Relaxed structures: Pm-3m MgPd(100) on Fm-3m Al(100)

4 cells of MgPd(100) on 5 of Al(100), with [001] along [01-3]; the film is strained by +0.1% and +0.1% in the plane and +0.0% along its normal. The learned potential PET-MAD placed the film on the substrate, for up to three pairs of terminations. DFT then relaxed up to 6 Å on each side of the interface, with the rest of the substrate held and the rest of the film rigid, and the same atoms of each slab alone.

The interface (30 Al, 16 Mg and 16 Pd atoms), relaxed in r2SCAN+rVV10:
62
Lattice="2.8127 5.6254 0 -5.6254 2.8127 0 0 0 35.84" pbc="T T F"
Al -1.409 1.403 6.537
Al -4.221 4.216 6.537
Al -1.409 4.216 6.537
Al 1.404 4.216 6.537
Al -1.409 7.028 6.537
Al -2.815 2.811 8.566
Al -0.002 2.811 8.566
Al -2.815 5.624 8.566
Al -0.003 5.624 8.566
Al 2.81 5.624 8.566
Al -1.407 1.406 10.58
Al -4.219 4.219 10.58
Al -1.407 4.219 10.58
Al 1.406 4.219 10.58
Al -1.407 7.031 10.58
Al -2.808 2.827 12.537
Al 0 2.792 12.573
Al -2.804 5.643 12.591
Al -0.018 5.625 12.559
Al 2.791 5.634 12.573
Al -4.218 4.184 14.542
Al 1.359 4.235 14.526
Al -1.343 7.065 14.541
Al -1.445 1.453 14.578
Al -1.419 4.194 14.57
Al -2.766 5.75 16.373
Al 2.689 5.634 16.46
Al 0.198 2.626 16.616
Al -0.136 5.466 16.655
Al -2.645 2.955 16.828
Pd -1.609 7.355 18.138
Pd -1.603 1.019 18.267
Pd -0.625 3.723 18.544
Pd -3.339 4.852 18.503
Mg 1.703 4.338 19.811
Mg 0.272 1.453 20.017
Mg -2.614 2.815 20.075
Mg -1.136 5.713 20.102
Pd -0.416 3.578 21.566
Pd -3.278 5.011 21.565
Pd 0.998 6.354 21.592
Pd -1.901 7.795 21.618
Mg 0.26 1.476 23.185
Mg -2.554 2.877 23.156
Mg 1.652 4.269 23.184
Mg -1.148 5.679 23.179
Pd -0.448 3.576 24.775
Pd -3.261 4.982 24.775
Pd 0.958 6.388 24.775
Pd -1.855 7.795 24.775
Mg 0.256 1.466 26.329
Mg -2.557 2.873 26.329
Mg 1.662 4.279 26.329
Mg -1.151 5.685 26.329
Pd -0.448 3.576 27.938
Pd -3.261 4.983 27.938
Pd 0.958 6.389 27.938
Pd -1.854 7.795 27.938
Mg 0.253 1.469 29.401
Mg -2.56 2.875 29.401
Mg 1.659 4.281 29.401
Mg -1.154 5.688 29.401

The strained slab of Pm-3m MgPd(100) alone (16 Mg and 16 Pd atoms), relaxed in r2SCAN+rVV10:
32
Lattice="2.8127 5.6254 0 -5.6254 2.8127 0 0 0 24" pbc="T T F"
Pd -0.463 3.582 6.523
Pd -3.276 4.988 6.523
Pd 0.943 6.395 6.523
Pd -1.87 7.801 6.523
Mg 0.24 1.472 7.919
Mg -2.573 2.879 7.919
Mg 1.646 4.285 7.919
Mg -1.166 5.691 7.919
Pd -0.463 3.582 9.555
Pd -3.276 4.988 9.555
Pd 0.943 6.395 9.555
Pd -1.869 7.801 9.555
Mg 0.24 1.472 11.135
Mg -2.573 2.879 11.135
Mg 1.646 4.285 11.135
Mg -1.166 5.691 11.135
Pd -0.463 3.582 12.726
Pd -3.276 4.988 12.726
Pd 0.943 6.394 12.726
Pd -1.869 7.801 12.726
Mg 0.241 1.473 14.28
Mg -2.572 2.879 14.28
Mg 1.647 4.285 14.28
Mg -1.166 5.692 14.28
Pd -0.463 3.582 15.89
Pd -3.276 4.989 15.89
Pd 0.943 6.395 15.89
Pd -1.869 7.801 15.89
Mg 0.238 1.475 17.353
Mg -2.575 2.881 17.353
Mg 1.644 4.288 17.353
Mg -1.169 5.694 17.353
